Relaxed crystal structures

Cd2TiO4 (Pnma), relaxed in r2SCAN:
{"group": "Pbnm", "cell": {"a": 5.287, "b": 11.211, "c": 6.637}, "sites": [["Cd", "4a", 0, 0, 0], ["Cd", "4c", 0.9891, 0.2767, 0.25], ["Ti", "4c", 0.4334, 0.0966, 0.25], ["O", "4c", 0.7821, 0.0925, 0.25], ["O", "4c", 0.2103, 0.4473, 0.25], ["O", "8d", 0.2838, 0.1656, 0.0331]]}

Cd2HfO4 (P4122), relaxed in r2SCAN:
{"group": "P4_122", "cell": {"a": 6.595, "c": 9.092}, "sites": [["Cd", "4c", 0.2523, 0.2523, 0.375], ["Cd", "4a", 0, 0.2442, 0], ["Hf", "4b", 0.5, 0.2461, 0], ["O", "8d", 0.9661, 0.7269, 0.2463], ["O", "8d", 0.521, 0.274, 0.2292]]}

Cd3Sb2O6 (Pbam), relaxed in r2SCAN:
{"group": "Pbam", "cell": {"a": 6.09, "b": 16.932, "c": 8.228}, "sites": [["Cd", "4f", 0.5, 0, 0.1949], ["Cd", "8i", 0.5337, 0.2088, 0.2908], ["Sb", "4g", 0.9431, 0.1253, 0], ["Sb", "4h", 0.1463, 0.1106, 0.5], ["O", "4g", 0.6726, 0.0643, 0], ["O", "4h", 0.2035, 0.2246, 0.5], ["O", "8i", 0.8558, 0.1928, 0.1811], ["O", "8i", 0.3578, 0.0976, 0.3239]]}

Cd4Ta2O9 (P21/c), relaxed in r2SCAN:
{"group": "P2_1/c", "cell": {"a": 9.733, "b": 5.457, "c": 16.969, "beta": 124.64}, "sites": [["Cd", "2a", 0, 0, 0], ["Cd", "2d", 0.5, 0, 0.5], ["Ta", "4e", 0.003, -0.008, 0.3341], ["Ta", "4e", 0.5026, -0.0056, 0.1646], ["Cd", "4e", 0.2473, 0.4831, 0.0988], ["Cd", "4e", 0.24, 0.4827, 0.4317], ["Cd", "4e", 0.2609, 0.4971, 0.7692], ["O", "4e", 0.2473, 0.6011, 0.2335], ["O", "4e", 0.2757, 0.6216, 0.5734], ["O", "4e", 0.229, 0.6212, 0.8906], ["O", "4e", 0.0727, 0.2081, 0.1327], ["O", "4e", 0.0701, 0.1692, 0.4499], ["O", "4e", 0.0438, 0.1918, 0.7849], ["O", "4e", 0.4537, 0.1924, 0.2513], ["O", "4e", 0.4499, 0.2042, 0.5949], ["O", "4e", 0.4139, 0.1712, 0.8995]]}

Cd4Ta2O9 (Cc), relaxed in r2SCAN:
{"group": "Cc", "cell": {"a": 10.01, "b": 5.533, "c": 13.782, "beta": 91.71}, "sites": [["Cd", "4a", 0, 0.0037, 0], ["Ta", "4a", 0.6782, 0.0109, 0.3312], ["Ta", "4a", 0.3396, -0.018, 0.6615], ["Cd", "4a", 0.6379, 0.0189, 0.0886], ["Cd", "4a", 0.3099, 0.0057, 0.4203], ["Cd", "4a", 0.9872, -0.02, 0.7577], ["O", "4a", 0.8516, 0.8794, 0.888], ["O", "4a", 0.9611, 0.7888, 0.1313], ["O", "4a", 0.9182, 0.3544, 0.0495], ["O", "4a", 0.5256, 0.9111, 0.2436], ["O", "4a", 0.6405, 0.8161, 0.4412], ["O", "4a", 0.5934, 0.2985, 0.37], ["O", "4a", 0.1958, 0.8695, 0.5832], ["O", "4a", 0.2831, 0.7955, 0.7779], ["O", "4a", 0.2597, 0.2938, 0.7077]]}
